Relaxed point defects in GeMg2O4 (Fd-3m)

Each is one defect in a periodic cell, named by the atoms that it adds and removes. Nearby atoms may have rearranged, and its site needn't be the most stable one. Unless it was free, the lattice is the bulk crystal's, which may come from another functional.

One Mg vacancy (Ge12Mg23O48, charge -1, atomic moments summing to 0.9 μB), loosely relaxed in r2SCAN:
83
Lattice="-8.2477 -4.1239 4.1239 -4.1239 4.1239 8.2477 -4.1239 8.2477 -4.1239" pbc="T T T"
Mg -4.166 6.104 -2.138
Mg -6.17 8.251 -2.07
O -6.204 6.203 -2.048
O -4.125 2.032 0.031
Mg -2.062 2.068 0
O -10.317 4.109 0.001
Mg -8.277 4.123 0.029
O -6.224 4.119 0.027
O -8.243 6.182 0.024
Mg -6.184 6.185 -0.002
O -4.125 6.186 -0.03
O -6.143 8.251 -0.033
Ge -7.239 1.025 1.028
Ge -11.321 5.168 1.046
Ge -7.191 9.296 0.986
O -8.238 8.264 1.946
O -10.33 2.038 2.037
O -4.129 4.116 2.045
O -6.164 6.167 2.042
O -8.262 -0.014 2.069
O -4.116 0.007 2.074
O -6.192 2.058 2.062
Mg -4.122 2.061 2.06
O -2.052 2.065 2.057
O -12.367 4.11 2.051
O -8.249 4.137 2.069
Mg -6.198 4.12 2.065
O -10.285 6.208 2.082
Mg -8.201 6.269 2.132
Mg -10.233 8.294 2.134
Ge -5.152 -1.026 3.116
Ge -9.295 3.078 3.073
Ge -5.109 7.197 3.065
O -8.245 -2.059 4.123
O -10.3 -0.014 4.102
Mg -8.246 -0.001 4.122
O -6.194 0.012 4.14
O -8.247 2.058 4.121
Mg -6.183 2.054 4.119
O -4.119 2.091 4.088
Mg -12.339 4.123 4.09
O -10.299 4.136 4.118
O -6.156 4.096 4.116
Mg -4.105 4.123 4.104
O -8.235 6.083 4.134
O -12.344 6.183 4.125
O -6.065 8.23 4.112
O -10.421 8.265 4.132
O -8.257 10.41 4.109
Mg -10.236 6.266 4.166
Ge -11.34 1.024 5.128
Ge -7.195 5.109 5.173
Ge -11.383 9.297 5.178
O -12.339 4.119 6.142
Mg -6.256 8.199 6.106
O -8.228 0.012 6.175
O -10.305 2.057 6.176
Mg -8.248 2.054 6.185
O -6.201 2.086 6.167
Mg -10.303 4.119 6.17
O -8.252 4.096 6.213
O -4.117 4.15 6.155
O -14.414 6.203 6.163
Mg -12.37 6.185 6.184
O -10.325 6.167 6.203
O -6.167 6.16 6.2
Mg -14.437 8.25 6.198
O -12.4 8.25 6.224
O -8.255 8.229 6.29
Ge -9.253 -1.026 7.216
Ge -5.173 3.136 7.194
Ge -9.302 7.197 7.257
O -12.336 2.031 8.242
Mg -10.308 2.061 8.246
O -8.28 2.09 8.249
O -10.322 4.115 8.239
Mg -14.503 6.1 8.2
O -12.395 6.189 8.242
O -10.294 0.007 8.252
Mg -8.263 4.124 8.263
O -6.213 4.15 8.251
Mg -12.367 2.068 10.306
O -10.31 2.064 10.315

One interstitial O atom (Ge12Mg24O49, charge -1, atomic moments summing to 0.9 μB), loosely relaxed in r2SCAN:
85
Lattice="-8.2477 -4.1239 4.1239 -4.1239 4.1239 8.2477 -4.1239 8.2477 -4.1239" pbc="T T T"
O -6.201 6.197 -2.056
Mg -2.083 4.126 -2.043
Mg -4.132 6.196 -2.045
O -6.168 8.31 -0.117
O -4.133 2.043 -0.024
Mg -2.065 2.033 -0.027
Mg -8.243 4.132 -0.028
O -6.197 4.12 -0.023
O -10.288 4.153 -0.01
O -8.256 6.19 0.004
Mg -6.198 6.229 0.007
O -4.136 6.21 -0.031
Ge -7.247 1.015 1.021
Ge -11.333 5.18 1.02
Ge -7.206 9.311 1.034
O -4.136 -0.018 2.02
Mg -2.051 -0.002 2.01
Mg -4.118 2.032 2.032
O -2.064 2.055 2.003
Mg -6.181 4.028 2.028
O -8.248 4.091 2.041
O -4.116 4.066 2.03
O -6.037 5.966 2.022
O -8.257 -0.014 2.081
O -6.189 2.024 2.062
O -10.327 2.063 2.069
O -12.355 4.161 2.069
Mg -8.216 6.086 2.073
O -10.279 6.238 2.055
O -7.267 7.811 2.128
O -8.705 9.233 2.134
Ge -5.279 7.243 3.049
Ge -5.169 -1.027 3.081
Ge -9.301 3.094 3.097
O -4.093 2.096 4.016
Mg -8.205 8.312 4.043
O -8.253 -2.047 4.102
O -10.328 -0.005 4.108
Mg -8.266 0.003 4.106
O -6.199 0.001 4.135
O -8.27 2.053 4.117
Mg -6.167 2.055 4.143
O -6.211 4.103 4.102
Mg -4.152 4.136 4.084
Mg -12.401 4.162 4.103
O -10.332 4.155 4.114
O -12.368 6.222 4.105
Mg -10.306 6.216 4.117
O -8.251 6.197 4.109
O -10.32 8.273 4.113
O -6.125 8.297 4.247
O -8.217 10.397 4.245
Ge -11.385 1.027 5.136
Ge -11.366 9.305 5.144
Ge -7.236 5.134 5.151
O -8.308 0.021 6.158
Mg -6.312 0.048 6.202
O -10.368 2.084 6.172
Mg -8.365 2.085 6.157
O -6.427 2.222 6.163
O -12.432 4.147 6.158
Mg -10.381 4.142 6.178
O -4.138 4.102 6.154
O -8.341 4.155 6.168
Mg -12.397 6.207 6.169
O -10.351 6.193 6.157
O -6.205 6.174 6.189
O -14.397 6.255 6.18
O -12.392 8.267 6.18
O -8.259 8.252 6.16
Ge -9.325 -1.03 7.199
Ge -5.146 2.997 7.172
Ge -9.289 7.211 7.187
O -10.34 0.026 8.229
O -12.423 2.083 8.227
Mg -10.373 2.08 8.235
O -8.311 2.063 8.236
O -10.332 4.121 8.222
Mg -8.249 4.107 8.211
O -6.183 4.099 8.22
O -12.374 6.207 8.236
Mg -14.431 6.212 8.257
Mg -10.331 0.013 10.294
Mg -12.409 2.048 10.279
O -10.344 2.065 10.296
